Relaxed structures: Au4InP10

One point defect at a time was put into Au4InP10: P vacancy (site 3 of 4); Au vacancy (3-fold site); N interstitial. The perfect cell has 30 atoms. Its lattice was held, and the atoms relaxed.

Au4InP10 (R3m), relaxed in r2SCAN:
{"group": "R3m", "cell": {"a": 7.376, "c": 18.51}, "sites": [["Au", "3a", 0, 0, 0.0014], ["Au", "9b", 0.0721, 0.536, 0.133], ["In", "3a", 0, 0, 0.5888], ["P", "3a", 0, 0, 0.1301], ["P", "9b", 0.0174, 0.5087, 0.9985], ["P", "9b", 0.1702, 0.3403, 0.8353], ["P", "9b", 0.1741, 0.3482, 0.9545]]}

Au4InP10 (R3m), relaxed in PBEsol:
{"group": "R3m", "cell": {"a": 7.319, "c": 18.411}, "sites": [["Au", "3a", 0, 0, 0.9985], ["Au", "9b", 0.2021, 0.4042, 0.2009], ["In", "3a", 0, 0, 0.4113], ["P", "3a", 0, 0, 0.8704], ["P", "9b", 0.0046, 0.5023, 0.4985], ["P", "9b", 0.0138, 0.5069, 0.3787], ["P", "9b", 0.1744, 0.3488, 0.3338]]}

A neutral P vacancy (site 3 of 4) in Au4InP10 (R3m), 30-atom cell, relaxed in r2SCAN:
29
Lattice="-7.3756 0 0 3.6878 6.3875 0 3.6878 2.1292 -12.3402" pbc="T T T"
P -1.744 5.265 -12.326
P 0.058 2.259 -12.25
P 1.76 5.208 -12.25
P -1.782 3.228 -11.535
P 0.001 6.317 -11.535
P 1.678 3.29 -11.206
In 3.719 6.37 -10.88
P -1.751 3.196 -9.353
P 0.045 6.306 -9.353
P 0.094 4.204 -8.747
Au 2.28 7.2 -8.664
Au 3.828 4.671 -8.548
Au 5.244 7.124 -8.548
Au -0.014 4.267 -6.297
P 1.918 7.409 -6.173
P 3.649 4.364 -6.136
P 5.421 7.433 -6.136
P -0.033 2.059 -5.352
P -1.944 5.381 -5.361
P 1.888 5.386 -5.352
In -3.699 2.136 -4.704
P -0.027 2.117 -3.14
P -1.929 5.372 -3.116
P 1.841 5.352 -3.14
Au -5.148 2.972 -2.455
Au -3.719 0.463 -2.441
Au -2.26 2.989 -2.441
P 3.619 6.427 -2.434
Au -0.056 0.032 -0.042

A neutral P vacancy (site 3 of 4) in Au4InP10 (R3m), 30-atom cell, relaxed in PBEsol:
29
Lattice="-7.3193 0 0 3.6597 6.3387 0 3.6597 2.1129 -12.2739" pbc="T T T"
P 0.063 2.238 -12.198
P 1.753 5.165 -12.198
P -1.781 3.194 -11.473
P 0.003 6.284 -11.473
P 1.663 3.266 -11.101
In 3.689 6.322 -10.836
P -1.751 3.163 -9.289
P 0.045 6.273 -9.289
P 0.12 4.157 -8.71
Au 2.26 7.147 -8.613
Au 3.784 4.641 -8.515
Au 5.192 7.08 -8.515
Au -0.005 4.228 -6.281
P 1.898 7.356 -6.16
P 3.626 4.312 -6.124
P 5.398 7.381 -6.124
P -0.026 2.05 -5.327
P -1.914 5.331 -5.343
P 1.872 5.337 -5.327
In -3.663 2.115 -4.672
P -0.025 2.118 -3.115
P -1.9 5.323 -3.09
P 1.813 5.301 -3.115
Au -3.691 0.451 -2.406
Au -5.117 2.954 -2.431
Au -2.236 2.971 -2.406
P 3.589 6.38 -2.409
Au -0.087 0.05 -0.031
P -5.396 3.115 0

A neutral Au vacancy (3-fold site) in Au4InP10 (R3m), 30-atom cell, relaxed in r2SCAN:
29
Lattice="-7.3756 0 0 3.6878 6.3875 0 3.6878 2.1292 -12.3402" pbc="T T T"
P -0.046 2.269 -12.304
P 1.7 5.293 -12.304
P -1.811 3.293 -11.514
P 1.729 3.26 -11.51
P -0.069 6.31 -11.514
In 3.698 6.381 -10.923
P -1.831 3.218 -9.307
P 1.778 3.232 -9.302
P -0.015 6.364 -9.307
Au 2.242 7.222 -8.659
P -0.03 4.276 -8.586
Au 3.67 4.715 -8.623
Au 5.127 7.239 -8.623
Au -0.018 4.269 -6.199
P 1.961 7.384 -6.178
P 3.676 4.31 -6.118
P 5.481 7.436 -6.118
P -0.002 2.033 -5.335
P -1.961 5.39 -5.342
P 1.926 5.373 -5.335
In -3.559 2.055 -4.535
P 0.114 2.093 -3.162
P 1.932 5.242 -3.162
P -1.994 5.41 -3.158
Au -1.895 3.154 -2.384
P 3.59 6.444 -2.432
Au 0.009 6.451 -2.384
Au -0.035 0.02 -0.043
P -5.473 3.16 -0.049

A neutral Au vacancy (3-fold site) in Au4InP10 (R3m), 30-atom cell, relaxed in PBEsol:
29
Lattice="-7.3193 0 0 3.6597 6.3387 0 3.6597 2.1129 -12.2739" pbc="T T T"
P -0.044 2.239 -12.253
P 1.699 5.257 -12.253
P -1.801 3.269 -11.457
P -0.072 6.264 -11.457
P 1.728 3.228 -11.447
In 3.677 6.328 -10.863
P -1.831 3.188 -9.25
P -0.017 6.331 -9.25
P 1.781 3.197 -9.239
Au 3.643 4.675 -8.562
Au 2.216 7.172 -8.601
Au 5.092 7.185 -8.562
P -0.028 4.242 -8.528
Au -0.017 4.235 -6.165
P 1.912 7.348 -6.156
P 3.643 4.27 -6.104
P 5.443 7.387 -6.104
P -0.01 2.023 -5.304
P -1.936 5.344 -5.31
P 1.902 5.336 -5.304
In -3.572 2.062 -4.503
P 0.141 2.096 -3.13
P 1.915 5.169 -3.13
P -1.931 5.341 -3.12
Au -1.945 3.06 -2.381
P 3.584 6.383 -2.413
Au 0.037 6.493 -2.381
P -5.441 3.142 -0.091
Au -0.028 0.016 -0.047

A neutral N interstitial in Au4InP10 (R3m), 30-atom cell, relaxed in r2SCAN:
31
Lattice="-7.3756 0 0 3.6878 6.3875 0 3.6878 2.1292 -12.3402" pbc="T T T"
P -0.051 2.261 -12.332
P 1.704 5.301 -12.332
Au 3.564 2.201 -12.113
P -1.806 3.272 -11.514
P 1.632 3.316 -11.463
P -0.049 6.315 -11.514
In 3.657 6.405 -10.94
P -1.825 3.229 -9.309
P 1.754 3.246 -9.292
P -0.021 6.354 -9.309
Au 3.662 4.741 -8.689
Au 2.222 7.234 -8.663
Au 5.1 7.233 -8.689
P -0.034 4.278 -8.608
Au 0.068 4.219 -6.244
P 3.717 4.34 -6.205
P 1.991 7.367 -6.181
P 5.475 7.385 -6.205
P -1.887 5.348 -5.473
P 0.048 2.006 -5.371
P 1.974 5.342 -5.371
In -3.638 2.1 -4.801
P -1.399 5.066 -3.301
P 0.089 2.04 -3.165
P 1.965 5.291 -3.165
Au -2.119 2.831 -2.52
Au -5.022 2.899 -2.516
Au 0.177 6.807 -2.52
N -2.453 5.675 -2.302
P 3.535 6.476 -2.189
P -5.46 3.152 -0.019

A neutral N interstitial in Au4InP10 (R3m), 30-atom cell, relaxed in PBEsol:
31
Lattice="-7.3193 0 0 3.6597 6.3387 0 3.6597 2.1129 -12.2739" pbc="T T T"
Au 3.517 2.195 -12.054
P -1.804 3.245 -11.456
P -0.053 6.279 -11.456
P 1.601 3.301 -11.401
In 3.628 6.357 -10.884
P -1.827 3.197 -9.253
P -0.022 6.323 -9.253
P 1.749 3.216 -9.233
Au 3.63 4.698 -8.635
Au 2.196 7.183 -8.609
Au 5.066 7.184 -8.635
P -0.04 4.249 -8.55
Au 0.051 4.196 -6.206
P 3.681 4.294 -6.197
P 1.967 7.316 -6.166
P 5.441 7.343 -6.197
P -1.885 5.314 -5.439
P 0.047 2.003 -5.345
P 1.949 5.297 -5.345
In -3.607 2.083 -4.773
P -1.352 5.006 -3.291
P 0.104 2.027 -3.142
P 1.956 5.235 -3.142
Au -2.091 2.805 -2.495
Au -4.989 2.881 -2.489
Au 0.185 6.747 -2.495
N -2.395 5.609 -2.25
P 3.529 6.414 -2.162
P -3.718 0.119 -0.018
P -5.428 3.134 -0.04
P -1.962 3.161 -0.018
